Relaxed structures: Fm-3m Pt(100) on Fm-3m Ir2P(100)

2 cells of Pt(100) on 1 of Ir2P(100), with [010] along [011]; the film is strained by −0.6% and −0.6% in the plane and +1.1% along its normal. The learned potential PET-MAD placed the film on the substrate, for up to three pairs of terminations. DFT then relaxed up to 6 Å on each side of the interface, with the rest of the substrate held and the rest of the film rigid, and the same atoms of each slab alone.

The interface (Ir10P5Pt12), relaxed in r2SCAN+rVV10:
27
Lattice="3.911 0 0 0 3.911 0 0 0 38.4" pbc="T T F"
P 1.956 1.954 7.162
Ir 0.002 1.954 8.408
Ir 1.958 3.909 8.408
P 0.002 0 9.79
Ir 0.002 1.955 11.174
Ir 1.958 3.91 11.173
P 1.956 1.956 12.544
Ir 1.956 0 13.927
Ir 0 1.956 13.927
P 0 0 15.29
Ir 3.91 1.955 16.678
Ir 1.955 3.91 16.678
P 1.955 1.955 18.012
Ir 3.91 1.955 19.421
Ir 1.955 3.91 19.422
Pt 1.955 1.954 21.366
Pt 0 3.91 21.368
Pt 0 1.953 23.351
Pt 1.956 3.909 23.351
Pt 1.955 1.953 25.341
Pt 0 3.908 25.326
Pt 3.91 1.952 27.29
Pt 1.954 3.908 27.29
Pt 1.954 1.951 29.27
Pt 3.91 3.907 29.27
Pt 3.909 1.952 31.201
Pt 1.954 3.907 31.201

The strained slab of Fm-3m Pt(100) alone (Pt12), relaxed in r2SCAN+rVV10:
12
Lattice="3.911 0 0 0 3.911 0 0 0 23.04" pbc="T T F"
Pt 1.967 1.95 6.664
Pt 0.012 3.906 6.664
Pt 0.011 1.951 8.58
Pt 1.967 3.906 8.58
Pt 1.967 1.952 10.54
Pt 0.011 3.907 10.539
Pt 0.012 1.952 12.506
Pt 1.967 3.908 12.506
Pt 1.967 1.951 14.486
Pt 0.011 3.907 14.486
Pt 0.011 1.952 16.417
Pt 1.966 3.907 16.417
